Relaxed structures from a DFT study of GaEt3 adsorbed on a free monolayer of MoS2, with one top S in 16 missing

They can include metastable forms and reference structures, such as a clean host or a free molecule. Learned potentials proposed many of the starting structures, and made any amorphous part.

A slab (C6GaH15Mo16S31), relaxed in r2SCAN+rVV10 with the first atom held:
69
Lattice="12.6927 0 0 -6.3464 10.9922 0 0 0 24" pbc="T T F"
S 1.587 0.916 5.052
S 11.078 0.92 5.039
S 4.766 6.425 5.04
S 7.893 6.427 5.039
S -3.2 9.202 5.04
S 3.164 9.2 5.036
S 6.332 9.179 4.987
S 4.745 0.939 5.085
S 7.915 0.937 5.083
S -0.015 3.677 5.066
S 3.167 3.675 5.082
S 6.33 3.683 5.087
S 9.492 3.679 5.076
S -1.605 6.433 5.062
S 1.573 6.43 5.065
S -0.016 9.189 5.075
Mo -0.018 1.82 6.604
Mo 3.155 1.841 6.638
Mo 9.508 1.841 6.629
Mo 6.333 1.853 6.641
Mo -1.608 4.597 6.618
Mo 1.575 4.595 6.622
Mo 4.75 4.609 6.633
Mo 7.91 4.611 6.632
Mo -3.216 7.363 6.594
Mo -0.016 7.352 6.62
Mo 3.184 7.362 6.594
Mo 6.331 7.402 6.556
Mo -4.826 10.062 6.561
Mo -1.613 10.096 6.627
Mo 1.582 10.096 6.628
Mo 4.79 10.067 6.552
S 11.127 0.86 8.147
S 4.784 6.508 8.15
S -3.269 9.173 8.148
S 3.24 9.176 8.147
S 1.527 0.859 8.165
S 4.744 0.928 8.187
S 7.927 0.929 8.193
S -0.021 3.666 8.158
S 3.154 3.687 8.19
S 6.331 3.694 8.196
S 9.507 3.686 8.184
S -1.622 6.442 8.16
S 1.589 6.442 8.162
S 7.877 6.51 8.152
S -0.016 9.176 8.183
H 6.006 9.476 9.61
H -0.502 2.062 10.501
H -2.015 10.336 10.628
H 3.711 1.855 10.667
C 6.015 9.349 10.697
H 1.427 3.753 10.795
H -4.523 9.128 10.842
H 5.754 8.304 10.895
H 5.206 9.969 11.093
Ga 1.519 0.656 11.208
C -5.321 9.735 11.279
C 0.153 2.077 11.378
C 3.418 1.15 11.453
C -1.96 10.962 11.523
H 5.429 0.288 11.628
C 0.736 3.473 11.596
H -0.037 4.247 11.639
H -0.498 1.799 12.216
H 3.466 1.736 12.38
H -5.297 9.506 12.354
H -2.188 10.31 12.37
H 1.303 3.527 12.529

A slab (C6GaH15Mo16S31), relaxed in r2SCAN+rVV10 with the first atom held:
69
Lattice="12.6927 0 0 -6.3464 10.9922 0 0 0 24" pbc="T T F"
S 1.587 0.916 5.052
S 3.165 9.202 5.05
S 6.33 9.176 5
S 4.748 0.936 5.101
S 7.916 0.936 5.102
S 11.075 0.916 5.055
S -0.016 3.678 5.079
S 3.168 3.675 5.092
S 6.333 3.677 5.103
S 9.493 3.674 5.096
S -1.606 6.43 5.078
S 1.573 6.429 5.074
S 4.77 6.425 5.05
S 7.897 6.421 5.064
S -3.196 9.197 5.052
S -0.015 9.19 5.089
Mo -0.015 1.817 6.61
Mo 3.153 1.838 6.646
Mo 9.511 1.836 6.649
Mo -1.606 4.594 6.636
Mo 1.576 4.595 6.634
Mo 4.751 4.608 6.644
Mo -3.212 7.363 6.615
Mo -0.014 7.351 6.63
Mo 3.185 7.362 6.603
Mo 6.328 7.403 6.57
Mo -4.825 10.066 6.567
Mo -1.614 10.094 6.643
Mo 1.583 10.095 6.644
Mo 4.792 10.064 6.57
Mo 6.331 1.848 6.66
Mo 7.912 4.601 6.654
S 1.526 0.859 8.164
S 4.734 0.926 8.209
S 7.927 0.925 8.212
S 11.139 0.856 8.167
S -0.014 3.659 8.176
S 3.155 3.684 8.199
S 6.325 3.688 8.209
S 9.512 3.679 8.203
S -1.612 6.442 8.171
S 1.592 6.442 8.172
S 4.78 6.51 8.159
S 7.879 6.504 8.17
S -3.274 9.181 8.16
S -0.015 9.172 8.197
S 3.241 9.173 8.161
H 6.559 8.97 9.584
H -2.671 7.76 10.545
H 5.762 5.4 10.589
C 6.64 8.804 10.664
H 7.874 3.911 10.795
H -2.494 5.185 10.777
H 4.618 8.027 10.927
Ga 7.612 7.098 10.995
H -5.434 9.629 11.038
H 4.722 9.778 11.09
C 5.248 8.84 11.298
C 6.501 5.505 11.391
C -3.136 7.193 11.358
C 7.222 4.179 11.63
C -2.378 5.89 11.605
H -1.304 6.06 11.733
H 6.521 3.35 11.77
H -3.049 7.851 12.233
H 5.907 5.776 12.274
H 5.295 8.733 12.385
H 7.855 4.223 12.519
H -2.736 5.382 12.501

A slab (C6GaH15Mo16S31), relaxed in r2SCAN+rVV10 with the first atom held:
69
Lattice="12.6927 0 0 -6.3464 10.9922 0 0 0 24" pbc="T T F"
S 1.587 0.916 5.052
S 11.073 0.914 5.04
S 4.764 6.421 5.046
S 7.889 6.42 5.041
S -3.201 9.198 5.042
S 3.159 9.195 5.041
S 6.33 9.173 4.99
S 4.743 0.934 5.094
S 7.911 0.932 5.091
S -0.018 3.675 5.068
S 3.166 3.673 5.087
S 6.325 3.675 5.093
S 9.49 3.673 5.08
S -1.607 6.428 5.066
S 1.57 6.428 5.069
S -0.02 9.186 5.083
Mo -0.021 1.817 6.602
Mo 3.154 1.839 6.645
Mo 9.507 1.835 6.634
Mo -1.611 4.592 6.623
Mo 1.572 4.592 6.626
Mo 4.748 4.606 6.64
Mo 7.907 4.604 6.635
Mo -0.02 7.348 6.625
Mo -3.221 7.356 6.595
Mo 3.182 7.359 6.6
Mo 6.329 7.398 6.561
Mo -4.827 10.059 6.561
Mo -1.619 10.091 6.636
Mo 1.58 10.091 6.636
Mo 4.788 10.06 6.554
Mo 6.329 1.847 6.651
S 11.13 0.851 8.146
S 1.522 0.861 8.159
S 4.739 0.922 8.199
S 7.927 0.924 8.2
S -0.023 3.661 8.163
S 3.15 3.687 8.194
S 6.33 3.691 8.203
S 9.504 3.681 8.188
S -1.627 6.438 8.163
S 1.586 6.439 8.166
S 4.783 6.507 8.157
S 7.876 6.501 8.153
S -3.281 9.165 8.151
S -0.02 9.171 8.19
S 3.241 9.172 8.153
H 6.256 9.633 9.619
H 11.189 2.318 10.481
H -2.776 10.602 10.562
C 6.395 9.77 10.697
H 3.745 2.178 10.752
H 0.92 2.943 10.917
H -4.675 8.326 10.899
Ga 1.153 0.401 11.002
H 6.418 7.614 11.092
H 5.391 9.942 11.1
C 7.016 8.508 11.298
C 3.091 0.184 11.361
C 0.416 2.169 11.507
C -1.096 2.37 11.492
C 3.831 1.499 11.606
H 4.9 1.349 11.79
H -1.387 3.342 11.903
H 11.081 1.603 12.076
H -3.183 10.531 12.246
H 7.118 8.583 12.384
H 3.423 2.031 12.468
H 0.798 2.315 12.527

A slab (C6GaH15Mo16S31), relaxed in r2SCAN+rVV10 with the first atom held:
69
Lattice="12.6927 0 0 -6.3464 10.9922 0 0 0 24" pbc="T T F"
S 1.587 0.916 5.052
S 6.329 9.176 4.999
S 4.749 0.931 5.107
S 7.917 0.934 5.106
S 11.074 0.915 5.055
S -0.016 3.68 5.083
S 3.165 3.674 5.096
S 6.332 3.676 5.104
S 9.496 3.675 5.098
S -1.606 6.431 5.089
S 1.569 6.43 5.085
S 4.765 6.422 5.054
S 7.898 6.424 5.059
S -3.192 9.196 5.066
S -0.017 9.188 5.102
S 3.164 9.198 5.057
Mo -0.016 1.817 6.61
Mo 3.153 1.836 6.649
Mo -1.606 4.594 6.642
Mo 1.575 4.593 6.641
Mo 4.75 4.605 6.648
Mo 7.91 4.606 6.65
Mo -3.218 7.358 6.623
Mo -0.017 7.35 6.645
Mo 3.184 7.36 6.612
Mo 6.329 7.4 6.569
Mo -4.829 10.066 6.567
Mo 4.794 10.064 6.571
Mo 6.334 1.849 6.663
Mo 9.511 1.837 6.651
Mo -1.612 10.095 6.658
Mo 1.586 10.094 6.651
S 1.522 0.857 8.161
S 4.739 0.933 8.212
S 7.93 0.927 8.215
S 11.14 0.858 8.168
S -0.015 3.655 8.181
S 3.154 3.68 8.204
S 6.33 3.693 8.213
S 9.507 3.682 8.205
S -1.621 6.436 8.185
S 1.592 6.439 8.182
S 4.782 6.502 8.162
S 7.869 6.501 8.168
S -3.285 9.177 8.175
S -0.01 9.175 8.206
S 3.248 9.172 8.168
H 6.37 8.992 9.535
H 3.415 0.438 10.597
H -3.35 6.894 10.647
C 6.513 9.054 10.619
H -1.233 8.343 10.688
H 5.99 9.965 10.933
H 1.036 1.254 11.017
H 6.4 6.902 10.967
Ga -4.245 9.267 11.011
H 4.842 7.715 11.092
C 5.911 7.823 11.3
C 2.822 0.071 11.441
C -3.171 7.655 11.415
C -1.676 7.909 11.589
C 1.756 1.098 11.825
H -1.119 6.992 11.808
H 2.19 2.074 12.064
H -3.594 7.23 12.335
H -2.804 10.937 12.257
H 6.023 7.865 12.387
H -1.479 8.612 12.402
H 1.183 0.778 12.699
